Relaxed structures: Fm-3m Ag(110) on R-3c GaF3(10-14)

3 cells of Ag(110) on 1 of GaF3(10-14), with [1-1-2] along [1-210]; the film is strained by +0.4% and −3.4% in the plane and +2.0% along its normal. The learned potential PET-MAD placed the film on the substrate, for up to three pairs of terminations. DFT then relaxed up to 6 Å on each side of the interface, with the rest of the substrate held and the rest of the film rigid, and the same atoms of each slab alone.

The interface (Ag24F42Ga14), relaxed in r2SCAN+rVV10:
80
Lattice="4.8291 0 0 0 7.1002 0 0 0 44.8" pbc="T T F"
F 0.884 5.488 7.026
F 3.912 1.962 7.06
Ga 4.777 1.603 8.514
Ga 0.054 5.149 8.504
F 0.667 3.361 8.612
F 4.177 6.912 8.61
F 1.535 1.047 9.35
F 3.299 4.604 9.351
F 3.895 1.953 10.133
F 0.94 5.499 10.121
Ga 2.387 1.333 11.048
Ga 2.441 4.882 11.048
F 1.767 3.12 11.071
F 3.059 6.668 11.073
F 0.863 0.761 11.977
F 3.971 4.313 11.972
F 3.293 1.643 12.691
F 1.536 5.193 12.691
Ga 0 1.063 13.633
F 0.657 2.838 13.633
Ga 0 4.613 13.633
F 4.172 6.388 13.633
F 1.536 0.483 14.575
F 3.293 4.033 14.575
F 3.951 1.377 15.28
F 0.879 4.927 15.28
Ga 2.415 0.797 16.222
F 1.757 2.572 16.222
Ga 2.415 4.347 16.222
F 3.072 6.122 16.222
F 0.879 0.217 17.164
F 3.951 3.767 17.164
F 3.293 1.111 17.869
F 1.536 4.661 17.869
Ga 0 0.531 18.811
F 0.657 2.306 18.811
Ga 0 4.081 18.811
F 4.172 5.856 18.811
F 3.289 3.514 19.757
F 1.539 7.061 19.761
F 3.974 0.836 20.477
F 0.86 4.389 20.475
Ga 2.442 0.268 21.399
F 1.764 2.03 21.406
Ga 2.39 3.819 21.398
F 3.073 5.582 21.413
F 3.913 3.193 22.315
F 0.93 6.733 22.334
F 3.287 0.548 23.121
F 1.547 4.103 23.115
F 0.697 1.775 23.922
Ga 4.779 3.522 23.929
Ga 0.054 7.09 23.934
F 4.175 5.321 23.967
F 3.751 3.076 25.299
F 0.959 6.744 25.419
Ag 1.298 1.052 27.57
Ag 2.88 3.413 27.563
Ag 4.503 5.758 27.585
Ag 3.703 1.034 28.959
Ag 0.484 3.399 28.959
Ag 2.097 5.767 28.966
Ag 1.285 1.03 30.455
Ag 2.9 3.396 30.456
Ag 4.51 5.764 30.462
Ag 3.7 1.029 31.912
Ag 0.483 3.396 31.914
Ag 2.093 5.764 31.915
Ag 1.286 1.031 33.389
Ag 2.896 3.397 33.389
Ag 4.506 5.764 33.389
Ag 3.7 1.035 34.848
Ag 0.481 3.402 34.848
Ag 2.091 5.768 34.848
Ag 1.284 1.031 36.359
Ag 2.894 3.398 36.359
Ag 4.503 5.765 36.359
Ag 3.697 1.032 37.733
Ag 0.477 3.399 37.733
Ag 2.087 5.766 37.733

The strained slab of Fm-3m Ag(110) alone (Ag24), relaxed in r2SCAN+rVV10:
24
Lattice="4.8291 0 0 0 7.1002 0 0 0 24" pbc="T T F"
Ag 1.298 1.01 6.918
Ag 2.908 3.377 6.918
Ag 4.518 5.743 6.918
Ag 3.714 1.008 8.293
Ag 0.495 3.375 8.293
Ag 2.105 5.742 8.293
Ag 1.3 1.008 9.803
Ag 2.91 3.374 9.803
Ag 4.52 5.741 9.803
Ag 3.715 1.006 11.261
Ag 0.495 3.373 11.261
Ag 2.105 5.74 11.261
Ag 1.3 1.005 12.738
Ag 2.91 3.372 12.738
Ag 4.519 5.739 12.738
Ag 3.714 1.009 14.197
Ag 0.494 3.376 14.197
Ag 2.104 5.743 14.197
Ag 1.297 1.006 15.708
Ag 2.907 3.373 15.708
Ag 4.517 5.739 15.708
Ag 3.71 1.007 17.082
Ag 0.491 3.374 17.082
Ag 2.1 5.74 17.082
